Relaxed structures from a DFT study of HfF4 adsorbed on amorphous SiO2 with 4.1 F per nm²

They can include metastable forms and reference structures, such as a clean host or a free molecule. Learned potentials proposed many of the starting structures, and made any amorphous part.

A slab (F10H6HfO54Si29), relaxed in r2SCAN+rVV10 with the first 34 atoms held:
100
Lattice="12.0481 0 0 -0.1842 12.0409 0 0 0 31" pbc="T T F"
H 6.495 8.504 5
H 1.397 2.37 5.221
H 5.891 4.253 5.189
H 11.44 11.547 5.236
O 0.269 11.591 5.618
O 0.771 2.226 5.933
O 8.161 3.645 6.092
H 10.633 4.226 6.212
Si 6.606 3.958 6.436
Si 6.571 8.685 6.449
Si 0.771 0.764 6.654
O 7.192 10.182 6.744
H 2.94 4.14 6.884
Si 9.444 3.98 7.027
O 5.941 2.668 7.147
O 7.549 7.546 7.092
O 5.076 8.57 7.086
O 2.237 0.405 7.21
O 6.488 5.182 7.481
O 9.145 0.083 7.704
O 11.695 0.874 7.784
O 9.067 5.368 7.81
O 3.884 10.753 7.875
O 9.703 2.679 7.951
Si 7.654 6.183 7.968
Si 7.948 10.878 8
Si 3.326 0.06 8.346
Si 10.2 1.178 8.301
Si 4.285 9.267 8.312
O 8.806 9.659 8.647
O 2.967 8.441 8.835
O 6.863 11.426 9.101
O 5.329 9.28 9.562
O 2.308 11.819 9.685
Si 3.002 4.29 8.331
O 2.99 5.886 8.473
O 4.47 1.163 8.657
Si 5.355 2.517 8.66
O 4.377 3.749 8.985
O 1.796 3.572 9.143
O 7.31 6.457 9.519
Si 2.844 7.024 9.576
O 6.528 2.619 9.787
O 10.351 1.106 9.9
Si 9.18 9.482 10.224
O 1.397 6.819 10.286
O 10.658 10.024 10.513
O 11.74 3.292 10.57
O 4.127 7.033 10.581
O 9.037 3.196 10.73
Si 1.313 3.31 10.675
O 9.006 7.966 10.741
Si 7.1 11.499 10.709
Si 10.451 2.388 10.895
Si 4.97 8.394 10.92
Si 7.611 2.447 10.975
Si 7.664 7.08 10.958
Si 2.003 0.287 11.137
O 7.962 0.872 11.055
O 8.144 10.353 11.1
O 1.97 1.916 11.203
O 0.316 11.811 11.36
O 6.405 7.948 11.521
O 1.745 4.592 11.6
Si 1.192 6.115 11.737
O 5.845 11.365 11.728
Si 11.413 10.605 11.815
O 3.998 9.255 11.878
O 7.991 5.922 12.028
O 11.719 6.083 12.34
O 2.741 11.602 12.258
O 10.668 1.84 12.386
O 0.217 9.347 12.363
O 7.112 2.812 12.477
O 1.927 7.179 12.732
O 10.367 11.259 12.896
Si 3.356 10.274 12.964
Si 10.233 0.716 13.431
Si 1.138 8.468 13.37
Si 5.892 11.388 13.373
F 9.205 4.217 13.546
Si 8.541 5.648 13.507
Si 7.367 1.926 13.827
F 7.121 10.53 13.847
O 6.178 0.845 13.929
O 8.729 1.044 13.877
F 0.89 2.919 13.927
Si 11.299 6.478 13.868
O 9.707 6.684 13.932
O 2.271 9.488 13.886
O 4.543 10.742 13.94
O 0.068 7.776 14.392
F 7.373 5.726 14.535
F 11.163 0.926 14.711
F 11.683 5.252 14.804
F 7.29 2.884 15.055
Hf 0.308 2.915 15.752
F 10.507 3.151 16.135
F 0.979 1.368 16.602
F 1.304 4.228 16.675

A slab (F10H6HfO54Si29), relaxed in r2SCAN+rVV10 with the first 34 atoms held:
100
Lattice="12.0481 0 0 -0.1842 12.0409 0 0 0 31" pbc="T T F"
H 6.495 8.504 5
H 1.397 2.37 5.221
H 5.891 4.253 5.189
H 11.44 11.547 5.236
O 0.269 11.591 5.618
O 0.771 2.226 5.933
O 8.161 3.645 6.092
H 10.633 4.226 6.212
Si 6.606 3.958 6.436
Si 6.571 8.685 6.449
Si 0.771 0.764 6.654
O 7.192 10.182 6.744
H 2.94 4.14 6.884
Si 9.444 3.98 7.027
O 5.941 2.668 7.147
O 7.549 7.546 7.092
O 5.076 8.57 7.086
O 2.237 0.405 7.21
O 6.488 5.182 7.481
O 9.145 0.083 7.704
O 11.695 0.874 7.784
O 9.067 5.368 7.81
O 3.884 10.753 7.875
O 9.703 2.679 7.951
Si 7.654 6.183 7.968
Si 7.948 10.878 8
Si 3.326 0.06 8.346
Si 10.2 1.178 8.301
Si 4.285 9.267 8.312
O 8.806 9.659 8.647
O 2.967 8.441 8.835
O 6.863 11.426 9.101
O 5.329 9.28 9.562
O 2.308 11.819 9.685
Si 3.048 4.332 8.316
O 3.134 5.928 8.409
O 4.474 1.158 8.657
Si 5.364 2.508 8.663
O 4.38 3.733 8.989
O 1.796 3.724 9.154
O 7.318 6.463 9.521
Si 2.888 7.008 9.555
O 6.549 2.624 9.77
O 10.367 1.124 9.903
O 1.448 6.636 10.225
Si 9.181 9.498 10.225
O 11.737 3.326 10.545
O 10.652 10.064 10.503
Si 1.3 3.334 10.636
O 4.13 7.05 10.605
O 9.047 3.211 10.729
O 9.017 7.979 10.737
Si 7.105 11.518 10.71
Si 10.456 2.402 10.907
Si 4.979 8.414 10.931
O 7.97 0.89 11.049
Si 7.617 2.466 10.973
Si 7.676 7.093 10.958
Si 2 0.3 11.125
O 1.97 1.939 11.129
O 8.138 10.359 11.099
O 0.316 11.843 11.361
O 6.415 7.959 11.523
O 1.753 4.527 11.732
Si 1.218 6.121 11.749
O 5.851 11.393 11.729
Si 11.379 10.662 11.819
O 4.018 9.296 11.879
O 8.013 5.945 12.034
F 4.237 3.32 12.196
O 2.76 11.659 12.252
O 10.714 1.89 12.402
O 11.768 6.058 12.372
O 0.161 9.403 12.394
O 7.124 2.854 12.465
O 1.928 7.309 12.593
O 10.328 11.327 12.868
Si 3.368 10.319 12.958
Si 1.13 8.525 13.344
Si 5.901 11.431 13.374
Si 10.258 0.779 13.473
Si 8.57 5.697 13.515
F 9.201 4.253 13.584
Hf 3.032 3.513 13.667
Si 7.366 1.979 13.82
F 1.534 2.351 13.804
O 6.182 0.89 13.919
O 8.735 1.121 13.867
Si 11.347 6.467 13.908
O 9.754 6.719 13.918
O 2.265 9.544 13.861
F 7.126 10.572 13.856
O 4.547 10.79 13.94
F 2.621 5.282 14.235
O 0.133 7.773 14.388
F 7.402 5.814 14.543
F 11.132 0.904 14.766
F 11.691 5.265 14.857
F 7.279 2.943 15.045
F 4.143 2.916 15.063
